Relaxed surfaces of Ni5SiS2 (I4/mmm)

Miller indices refer to the conventional cell with roughly a = 3.5 Å, c = 17.2 Å. A slab's termination, or an adsorbate's site, needn't be the most stable one. Unless it was free, the lattice is the bulk crystal's, which may come from another functional.

A (001) slab (10 Ni, 4 S and 2 Si atoms), relaxed in r2SCAN:
16
Lattice="3.5159 0 0 0 3.5159 0 0 0 28.7626" pbc="T T F"
S 0 0 6.975
Ni 1.758 0 8.294
Ni 0 1.758 8.294
Ni 0 0 9.998
Si 1.758 1.758 10
Ni 1.758 0 11.703
Ni 0 1.758 11.703
S 0 0 13.02
S 1.758 1.758 15.743
Ni 1.758 0 17.06
Ni 0 1.758 17.06
Si 0 0 18.762
Ni 1.758 1.758 18.765
Ni 1.758 0 20.468
Ni 0 1.758 20.468
S 1.758 1.758 21.787
